Relaxed surfaces of CrRu3 (P63/mmc)

Miller indices refer to the conventional cell with roughly a = 5.3 Å, c = 4.2 Å. A slab's termination, or an adsorbate's site, needn't be the most stable one. Unless it was free, the lattice is the bulk crystal's, which may come from another functional.

A (0001) slab (6 Cr and 18 Ru atoms), relaxed in RPBE:
24
Lattice="5.4127 0 0 -2.7064 4.6876 0 0 0 25.0642" pbc="T T F"
Ru 0 1.583 7.265
Ru -1.336 3.896 7.265
Ru 1.336 3.896 7.265
Cr 2.706 1.563 7.38
Ru 1.385 0.8 9.308
Ru 4.027 0.8 9.308
Cr 0 3.125 9.255
Ru 2.706 3.088 9.308
Ru 0 1.594 11.464
Ru -1.326 3.891 11.464
Ru 1.326 3.891 11.464
Cr 2.706 1.563 11.562
Cr 0 3.125 13.502
Ru 1.38 0.797 13.6
Ru 4.033 0.797 13.6
Ru 2.706 3.094 13.6
Ru 0 1.6 15.756
Cr 2.706 1.563 15.809
Ru -1.321 3.888 15.756
Ru 1.321 3.888 15.756
Cr 0 3.125 17.684
Ru 1.371 0.791 17.799
Ru 4.042 0.791 17.799
Ru 2.706 3.105 17.799

A (0001) slab with CO added as an adsorbate (1 C, 18 Cr, 1 O and 54 Ru atoms), relaxed in RPBE with the first 36 atoms held:
74
Lattice="0 9.3751 0 -8.1191 4.6876 0 0 0 25.0642" pbc="T T F"
Ru 0 1.583 6.015
Ru -6.749 3.896 6.015
Ru -4.077 3.896 6.015
Ru -1.336 3.896 6.015
Ru -2.706 6.27 6.015
Ru -6.783 8.584 6.015
Ru -4.042 8.584 6.015
Ru -1.371 8.584 6.015
Ru -5.413 10.958 6.015
Cr -2.706 1.563 6.13
Cr -5.413 6.25 6.13
Cr 0 6.25 6.13
Cr -5.413 3.125 8.005
Cr 0 3.125 8.005
Cr -2.706 7.813 8.005
Ru -1.385 0.8 8.058
Ru -2.706 3.088 8.058
Ru -6.734 5.487 8.058
Ru -4.092 5.487 8.058
Ru -1.321 5.487 8.058
Ru -5.413 7.776 8.058
Ru 0 7.776 8.058
Ru -6.798 10.175 8.058
Ru -4.027 10.175 8.058
Ru 0 1.594 10.214
Ru -6.739 3.891 10.214
Ru -4.087 3.891 10.214
Ru -1.326 3.891 10.214
Ru -2.706 6.281 10.214
Ru -6.793 8.578 10.214
Ru -4.033 8.578 10.214
Ru -1.38 8.578 10.214
Ru -5.413 10.969 10.214
Cr -2.706 1.563 10.312
Cr -5.413 6.25 10.312
Cr 0 6.25 10.312
Cr -5.412 3.135 12.275
Cr -0.001 3.135 12.275
Ru -6.739 5.482 12.349
Ru -4.088 5.482 12.347
Ru -1.325 5.482 12.347
Ru -5.415 7.781 12.349
Cr -2.706 7.817 12.258
Ru -6.793 10.169 12.349
Ru -8.117 12.469 12.349
Ru -2.706 3.094 12.363
Ru -4.032 10.167 12.356
Ru -1.381 10.167 12.355
Ru -0.003 1.601 14.502
Ru -6.735 3.889 14.504
Ru -4.085 3.894 14.493
Ru -1.328 3.894 14.493
Ru -2.707 6.284 14.501
Ru -6.797 8.576 14.504
Ru -4.032 8.571 14.507
Ru -1.381 8.571 14.507
Cr -2.707 10.917 14.515
Ru -5.41 10.976 14.502
Cr -5.407 6.247 14.56
Cr -0.006 6.247 14.56
Cr -5.407 3.125 16.435
Cr -0.006 3.126 16.435
Cr -2.707 7.814 16.434
Ru -6.754 5.485 16.544
Ru -4.081 5.496 16.547
Ru -1.331 5.496 16.546
Ru -4.032 10.149 16.54
Ru -1.381 10.148 16.539
Ru -6.778 10.172 16.544
Ru -5.421 7.794 16.551
Ru -8.111 12.482 16.551
Ru -2.706 3.13 16.719
C -2.694 3.059 18.617
O -2.684 3.024 19.784

A (0001) slab with CO added as an adsorbate (1 C, 18 Cr, 1 O and 54 Ru atoms), relaxed in RPBE with the first 36 atoms held:
74
Lattice="0 9.3751 0 -8.1191 4.6876 0 0 0 25.0642" pbc="T T F"
Ru 0 1.583 6.015
Ru -6.749 3.896 6.015
Ru -4.077 3.896 6.015
Ru -1.336 3.896 6.015
Ru -2.706 6.27 6.015
Ru -6.783 8.584 6.015
Ru -4.042 8.584 6.015
Ru -1.371 8.584 6.015
Ru -5.413 10.958 6.015
Cr -2.706 1.563 6.13
Cr -5.413 6.25 6.13
Cr 0 6.25 6.13
Cr -5.413 3.125 8.005
Cr 0 3.125 8.005
Cr -2.706 7.813 8.005
Ru -1.385 0.8 8.058
Ru -2.706 3.088 8.058
Ru -6.734 5.487 8.058
Ru -4.092 5.487 8.058
Ru -1.321 5.487 8.058
Ru -5.413 7.776 8.058
Ru 0 7.776 8.058
Ru -6.798 10.175 8.058
Ru -4.027 10.175 8.058
Ru 0 1.594 10.214
Ru -6.739 3.891 10.214
Ru -4.087 3.891 10.214
Ru -1.326 3.891 10.214
Ru -2.706 6.281 10.214
Ru -6.793 8.578 10.214
Ru -4.033 8.578 10.214
Ru -1.38 8.578 10.214
Ru -5.413 10.969 10.214
Cr -2.706 1.563 10.312
Cr -5.413 6.25 10.312
Cr 0 6.25 10.312
Cr -5.413 3.125 12.264
Cr 0 3.125 12.264
Ru -6.74 5.485 12.348
Ru -4.086 5.484 12.348
Ru -1.326 5.484 12.348
Ru -5.412 7.782 12.348
Cr -2.706 7.813 12.264
Ru -0.001 7.782 12.348
Ru -6.792 10.172 12.348
Ru -1.379 0.796 12.359
Ru -2.706 3.095 12.359
Ru -4.034 10.171 12.359
Ru -6.731 3.886 14.498
Ru -4.095 3.888 14.496
Ru -1.317 3.888 14.496
Ru -8.117 6.29 14.496
Cr -5.413 6.25 14.546
Ru -2.706 6.29 14.498
Cr 0 6.25 14.546
Ru -6.8 8.574 14.498
Ru -4.026 8.572 14.496
Ru -1.387 8.572 14.496
Ru -5.415 10.978 14.496
Cr -2.706 1.563 14.596
Cr -5.43 3.135 16.435
Cr -8.101 7.823 16.435
Cr -2.706 7.792 16.435
Ru -6.748 5.479 16.536
Ru -4.078 5.479 16.536
Ru -1.335 5.479 16.536
Ru -5.413 7.792 16.536
Ru 0 7.792 16.536
Ru -6.784 10.167 16.536
Ru -1.339 0.773 16.627
Ru -2.706 3.142 16.627
Ru -4.074 10.148 16.627
C -2.707 1.562 18.028
O -2.705 1.563 19.234
